Hexagonal Co6NbSi4 from first principles

Co6NbSi4 was modelled from Co6ZrSi4 (P-6m2; itself a constructed crystal) by replacing Zr by Nb.

Method
VASP relaxed the cell in PBEsol, with PBE PAW potentials (Si, Co, Nb_sv), a 500 eV cutoff, Gaussian smearing of 0.1 eV. A copy was also relaxed with the machine-learned potential PET-OMat-S.

Computing times, on virtual CPUs of a shared Intel Xeon server
Method | k-points | One run
PBEsol (VASP) | 6×6×10 | not given
r2SCAN (Quantum ESPRESSO) | 6×6×10 | 14 min on 12 CPUs
PET-OMat-S | n/a | under 1 s on 1 CPU
One run is the wall time to compute the 11-atom cell from scratch, at fixed geometry with those k-points, plus any analysis of its bands, orbitals and charges, which differs between methods.

The properties listed below are for a state with no moment on Co. The density of states is a broadened average over interpolated bands, and can be 20% or more from the value at the Fermi level itself.

Properties
Formation energy (eV/atom): PBEsol gives −0.594, PET-OMat-S gives −0.528
Volume per atom (Å³): PBEsol gives 11.36, PET-OMat-S gives 11.71
Bulk modulus (GPa): PET-OMat-S gives 210
Density of states within 0.4 eV of E_F (states/eV per atom): PBEsol gives 0.80

It has no band gap in PBEsol, and the states at the Fermi level are mainly Co d.

Stability
At 0 K, PET-OMat-S finds no imaginary vibration in a supercell of 22 atoms.

Structure
The crystal is hexagonal (P-6m2). Its primitive cell in extended XYZ format, in Å:
11
Lattice="6.4183 0 0 -3.2091 5.5584 0 0 0 3.5024" pbc="T T T"
Si 0 3.706 0
Si 4.531 1.09 1.751
Si 1.888 1.09 1.751
Si 3.209 3.379 1.751
Co 1.924 2.595 0
Co 4.494 2.595 0
Co 3.209 0.369 0
Co -1.283 4.446 1.751
Co 1.283 4.446 1.751
Co 0 2.224 1.751
Nb 0 0 0